Relaxed point defects in MgSiP2 (Pna21)

Each is one defect in a periodic cell, named by the atoms that it adds and removes. Nearby atoms may have rearranged, and its site needn't be the most stable one. Unless it was free, the lattice is the bulk crystal's, which may come from another functional.

One interstitial H atom (HMg16P32Si16, charge +1), loosely relaxed in r2SCAN+rVV10:
65
Lattice="-6.5553 -8.0323 6.335 6.5553 -8.0323 6.335 -6.5553 8.0323 6.335" pbc="T T T"
P 0.675 -2.836 2.527
P -2.588 -1.142 2.501
Si -0.445 -1.001 3.178
P -3.513 -3.114 5.44
P -0.316 -0.846 5.423
P 2.599 -6.854 5.699
P -3.947 -6.827 5.684
P -0.663 -5.193 5.698
P -3.951 1.184 5.689
Mg 0.593 -3.044 6.301
Mg -2.661 -0.912 6.336
Si -2.82 3.018 6.337
Mg -5.957 4.975 6.333
Si -6.083 -7.039 6.35
Si 0.46 -7.017 6.37
Si -2.803 -5.017 6.366
Si 3.714 -5.02 6.353
Si -6.091 1.036 6.37
H -5.714 -2.462 7.622
P -6.19 -7.172 8.594
P 0.345 -7.152 8.614
P -2.943 -4.863 8.614
P 3.607 -4.865 8.598
P -6.204 0.881 8.623
P -2.97 3.165 8.581
P -2.61 -9.195 8.848
P 0.684 -2.839 8.838
P -9.168 -1.155 8.871
P -2.583 -1.143 8.869
P 0.67 -10.879 8.991
P -5.86 -2.794 8.973
Mg -7.155 -5.021 9.449
Si -3.734 -11.024 9.518
Si 2.89 -11.012 9.522
Si -0.484 -8.993 9.534
Mg -3.842 -7.059 9.501
Mg 2.703 -7.055 9.491
Mg -0.567 -4.965 9.491
Si -0.429 -1.01 9.511
Mg -3.85 0.985 9.508
Mg -7.131 3.068 9.502
Si -3.649 -2.981 9.561
Si -7.057 -0.931 9.584
P -3.594 -11.174 11.763
Mg 0.564 -11.16 11.817
P -0.378 -8.845 11.786
P -10.161 -3.141 11.767
P -3.648 -3.142 11.801
P -6.895 -0.872 11.821
P -0.302 -0.879 11.758
P -0.709 -13.286 12.012
P -3.938 -6.841 12.026
P -7.221 -5.167 12.007
P -0.667 -5.175 12.026
Mg -2.669 -0.949 12.633
Mg -2.725 -8.986 12.678
Si -6.086 -7.003 12.668
Si -2.81 -5.016 12.69
Mg -9.275 -0.943 12.653
Mg -5.998 -3.064 12.763
P -6.199 -7.174 14.916
P -2.934 -4.865 14.936
Mg -3.856 -7.04 15.825
Mg -7.195 -5.057 15.79
Si -3.736 -11.028 15.861

One interstitial H atom (HMg16P32Si16, charge -1), loosely relaxed in r2SCAN+rVV10:
65
Lattice="-6.5553 -8.0323 6.335 6.5553 -8.0323 6.335 -6.5553 8.0323 6.335" pbc="T T T"
P 0.681 -2.844 2.489
P -2.601 -1.193 2.542
Si -0.447 -1.013 3.164
P -0.352 -0.854 5.414
P -4.103 -6.887 5.5
P -3.481 -3.321 5.471
P 2.66 -6.878 5.68
P -0.617 -5.2 5.661
P -3.95 1.183 5.694
Si -6.151 -7.04 6.31
Si 0.513 -7.014 6.327
Mg -5.845 -3.071 6.269
Mg 0.539 -3.044 6.322
Mg -2.741 -1.041 6.252
Si -6.102 1.021 6.341
Si -2.811 3.02 6.339
Mg -5.937 4.995 6.279
Si 3.727 -5.015 6.353
Si -2.677 -5.452 6.523
H -2.154 -6.765 7.266
P -6.206 -7.175 8.571
P 0.395 -7.18 8.589
P 3.603 -4.87 8.606
P -6.222 0.878 8.593
P -2.923 3.157 8.594
P -2.972 -4.863 8.675
P -5.895 -2.816 8.823
P -2.625 -1.16 8.815
P 0.692 -10.879 8.881
P -2.604 -9.212 8.868
P 0.666 -2.848 8.861
Mg -7.124 -4.971 9.445
Si -3.736 -11.044 9.515
Si -0.443 -9.037 9.508
Mg -3.837 -7.066 9.486
Mg 2.729 -7.074 9.499
Mg -0.593 -5.012 9.458
Si -3.764 -2.967 9.516
Si -7.025 -0.996 9.505
Si -0.488 -1.019 9.5
Mg -3.851 0.973 9.473
Mg -7.153 3.065 9.476
Si 2.838 -11.055 9.608
P -3.654 -11.192 11.767
P -0.299 -8.908 11.762
P -10.105 -3.1 11.778
P -3.664 -3.146 11.765
P -0.401 -0.886 11.75
P -6.905 -0.841 11.758
P -0.689 -13.2 12.038
P -3.949 -6.867 12.031
P -7.222 -5.18 11.992
P -0.668 -5.178 12.003
Mg -2.672 -9.02 12.615
Si -6.112 -7.02 12.662
Si -2.824 -5.011 12.663
Mg -6.012 -3.033 12.676
Mg -2.723 -0.999 12.686
Mg -9.267 -0.786 12.689
P -6.266 -7.172 14.905
P -2.946 -4.861 14.905
P -2.608 -9.205 15.153
Mg -3.885 -7.064 15.681
Mg -7.122 -4.979 15.842
Si -3.734 -11.023 15.862

One interstitial H atom (HMg16P32Si16, atomic moments summing to 0.4 μB), loosely relaxed in r2SCAN+rVV10:
65
Lattice="-6.5553 -8.0323 6.335 6.5553 -8.0323 6.335 -6.5553 8.0323 6.335" pbc="T T T"
P 0.693 -2.841 2.518
P -2.593 -1.176 2.514
Si -0.448 -1.017 3.178
P -3.58 -3.175 5.441
P -0.328 -0.861 5.429
P -4 -6.841 5.639
P 2.616 -6.858 5.681
P -0.65 -5.177 5.676
P -3.942 1.164 5.692
Si -6.139 -7.033 6.347
Si 0.468 -7.013 6.345
Si 3.733 -5.022 6.348
Mg -5.941 -3.054 6.311
Mg 0.597 -3.044 6.314
Mg -2.69 -0.98 6.315
Si -6.097 1.006 6.342
Si -2.819 3.001 6.347
Mg -5.964 4.961 6.321
Si -2.774 -5.078 6.383
H -2.568 -6.916 6.94
P -6.208 -7.174 8.595
P 0.36 -7.174 8.594
P -2.95 -4.881 8.614
P 3.622 -4.888 8.599
P -6.225 0.869 8.592
P -2.928 3.144 8.597
P -2.605 -9.205 8.841
P 0.687 -10.88 8.862
P 0.677 -2.854 8.854
P -5.875 -2.843 8.851
P -9.144 -1.194 8.855
P -2.596 -1.164 8.855
Si -3.716 -11.043 9.511
Si 2.835 -11.035 9.535
Si -0.452 -9.043 9.503
Mg -3.843 -7.072 9.494
Mg 2.717 -7.078 9.493
Mg -7.125 -4.98 9.483
Mg -0.583 -5 9.474
Si -3.729 -2.992 9.514
Si -6.996 -1.011 9.513
Si -0.449 -1.017 9.513
Mg -3.862 0.966 9.478
Mg -7.124 3.062 9.481
P -3.601 -11.179 11.76
P -0.326 -8.903 11.756
P -10.159 -3.152 11.767
P -3.612 -3.151 11.763
P -6.879 -0.859 11.76
P -0.327 -0.888 11.764
P -0.673 -13.213 12.03
P -3.942 -6.865 12.03
P -7.226 -5.19 12.022
P -0.671 -5.194 12.017
Mg -9.233 -0.961 12.642
Mg -2.693 -0.965 12.648
Mg -2.679 -8.999 12.654
Si -6.093 -7.02 12.682
Si -2.817 -5.025 12.683
Mg -5.969 -3.051 12.657
P -6.215 -7.171 14.934
P -2.93 -4.875 14.934
Mg -3.833 -7.087 15.746
Mg -7.126 -4.984 15.826
Si -3.731 -11.05 15.852
